Relaxed point defects in CaMg4Cu2 (P42/mnm)

Each is one defect in a periodic cell, named by the atoms that it adds and removes. Nearby atoms may have rearranged, and its site needn't be the most stable one. Unless it was free, the lattice is the bulk crystal's, which may come from another functional.

One Ca vacancy (Ca7Cu16Mg32), relaxed in r2SCAN:
55
Lattice="-8.2614 -8.2614 0 0 8.2614 8.5894 -16.5228 16.5228 17.1789" pbc="T T T"
Cu -5.863 -5.863 0
Cu -2.398 -2.398 0
Mg -7.621 -5.563 2.066
Mg -2.698 -0.64 2.066
Cu -1.995 1.995 2.193
Cu -10.494 -2.233 4.392
Mg -3.433 1.367 4.357
Cu -6.029 2.233 4.392
Mg -1.367 3.433 4.357
Cu -10.256 1.995 6.396
Mg -10.959 -0.64 6.523
Mg -7.621 2.698 6.523
Ca -4.131 4.131 6.508
Mg -11.745 1.46 8.589
Cu -14.3 2.223 8.589
Mg -9.721 3.484 8.589
Mg -6.948 4.879 8.589
Cu -10.484 6.038 8.589
Mg -4.879 6.948 8.589
Ca -8.261 8.261 8.589
Cu -6.457 6.457 10.727
Cu -10.065 10.065 10.727
Mg -15.774 2.782 10.766
Ca -12.392 4.131 10.83
Mg -9.01 5.479 10.766
Mg -11.044 7.513 10.766
Mg -5.479 9.01 10.766
Ca -8.261 8.261 12.834
Mg -11.694 9.629 12.821
Mg -9.629 11.694 12.821
Mg -15.156 4.829 12.947
Mg -13.09 6.894 12.947
Ca -16.523 8.261 12.934
Ca -12.392 12.392 14.939
Cu -14.719 6.457 15.042
Mg -19.305 7.513 15.003
Mg -13.741 9.01 15.003
Cu -18.327 10.065 15.042
Mg -15.774 11.044 15.003
Mg -9.01 13.741 15.003
Mg -19.905 9.575 17.179
Mg -17.836 11.644 17.179
Mg -15.063 13.039 17.179
Mg -13.039 15.063 17.179
Mg -17.163 13.825 19.245
Mg -13.825 17.163 19.245
Ca -20.654 12.392 19.26
Cu -14.528 14.528 19.372
Mg -23.417 13.09 21.411
Cu -18.755 14.29 21.377
Mg -21.351 15.156 21.411
Cu -14.29 18.755 21.377
Cu -22.79 14.528 23.575
Mg -22.086 17.163 23.702
Mg -17.163 22.086 23.702

One Mg vacancy (Ca8Cu16Mg31), relaxed in r2SCAN:
55
Lattice="-8.2614 -8.2614 0 0 8.2614 8.5894 -16.5228 16.5228 17.1789" pbc="T T T"
Mg -7.467 -5.428 2.049
Mg -2.803 -0.761 2.116
Cu -1.798 1.804 2.106
Mg -1.328 3.407 4.228
Cu -10.505 -2.293 4.276
Ca -8.261 -0.003 4.31
Mg -3.385 1.356 4.252
Mg -5.475 0.713 6.386
Ca -4.111 4.097 6.407
Mg -11.065 -0.761 6.473
Cu -10.06 1.804 6.484
Mg -7.467 2.833 6.541
Mg -0.733 5.486 6.461
Ca -8.268 0.005 8.589
Mg -11.689 1.33 8.589
Mg -9.639 3.422 8.589
Cu -2.4 5.9 8.589
Mg -5.016 6.733 8.589
Mg -8.903 5.533 10.639
Mg -15.8 2.769 10.743
Ca -12.379 4.128 10.715
Mg -11 7.548 10.741
Mg -5.507 8.973 10.735
Cu -6.41 6.461 10.824
Cu -10.09 10.113 10.766
Mg -15.167 4.86 12.875
Cu -18.767 5.968 12.903
Mg -13.067 6.867 12.863
Mg -11.647 9.617 12.927
Cu -5.958 10.589 12.89
Mg -9.589 11.669 12.951
Cu -14.671 6.461 14.945
Mg -19.261 7.548 15.028
Mg -13.768 8.973 15.033
Cu -18.352 10.113 15.002
Mg -15.8 11.031 15.025
Ca -12.379 12.389 15.053
Mg -8.903 13.794 15.129
Ca -16.521 8.308 17.179
Mg -19.888 9.597 17.179
Cu -22.458 10.34 17.179
Cu -14.228 10.558 17.179
Mg -17.887 11.66 17.179
Mg -15.142 13.11 17.179
Cu -10.59 14.256 17.179
Mg -13.139 15.203 17.179
Mg -17.256 13.747 19.308
Cu -14.695 14.696 19.33
Ca -20.634 12.359 19.361
Mg -13.736 17.236 19.382
Mg -23.428 13.122 21.482
Mg -21.328 15.128 21.495
Ca -16.523 16.52 21.459
Cu -14.219 18.85 21.468
Cu -22.956 14.696 23.617

One Cu vacancy (Ca8Cu15Mg32), relaxed in r2SCAN:
55
Lattice="-8.2614 -8.2614 0 0 8.2614 8.5894 -16.5228 16.5228 17.1789" pbc="T T T"
Cu -2.313 -2.313 0
Ca -0.058 -0.058 0
Mg -7.555 -5.492 2.109
Cu -1.837 1.828 2.131
Cu -10.558 -2.296 4.298
Ca -8.254 0.008 4.324
Mg -3.417 1.378 4.303
Mg -1.359 3.41 4.273
Cu -5.975 2.287 4.363
Mg -11.035 -0.724 6.436
Ca -4.078 4.183 6.381
Mg -0.724 5.488 6.436
Cu -10.099 1.828 6.458
Mg -7.555 2.769 6.48
Ca -16.502 0.021 8.589
Mg -11.689 1.364 8.589
Cu -14.238 2.285 8.589
Mg -9.664 3.438 8.589
Mg -6.97 4.936 8.589
Cu -10.513 6.009 8.589
Mg -4.854 6.892 8.589
Ca -12.394 4.129 10.736
Mg -8.978 5.508 10.749
Cu -6.406 6.422 10.745
Mg -11.015 7.545 10.749
Cu -10.101 10.117 10.745
Mg -15.801 2.761 10.759
Mg -5.501 8.983 10.759
Mg -15.145 4.844 12.893
Mg -13.113 6.902 12.863
Mg -11.678 9.639 12.875
Mg -9.621 11.671 12.906
Cu -14.667 6.422 15.023
Mg -19.276 7.545 15.019
Mg -13.762 8.983 15.009
Cu -18.362 10.117 15.023
Mg -15.801 11.022 15.009
Ca -12.394 12.39 15.032
Mg -8.978 13.769 15.019
Mg -19.848 9.553 17.179
Mg -17.892 11.669 17.179
Mg -15.159 13.095 17.179
Mg -13.085 15.121 17.179
Mg -17.246 13.749 19.333
Cu -14.694 14.686 19.31
Mg -19.296 15.799 19.333
Mg -13.754 17.229 19.288
Ca -20.601 12.445 19.387
Ca -16.515 16.531 21.444
Cu -14.236 18.81 21.405
Mg -23.407 13.106 21.465
Cu -18.819 14.227 21.471
Mg -21.374 15.163 21.495
Cu -22.956 14.686 23.637
Mg -22.015 17.229 23.659
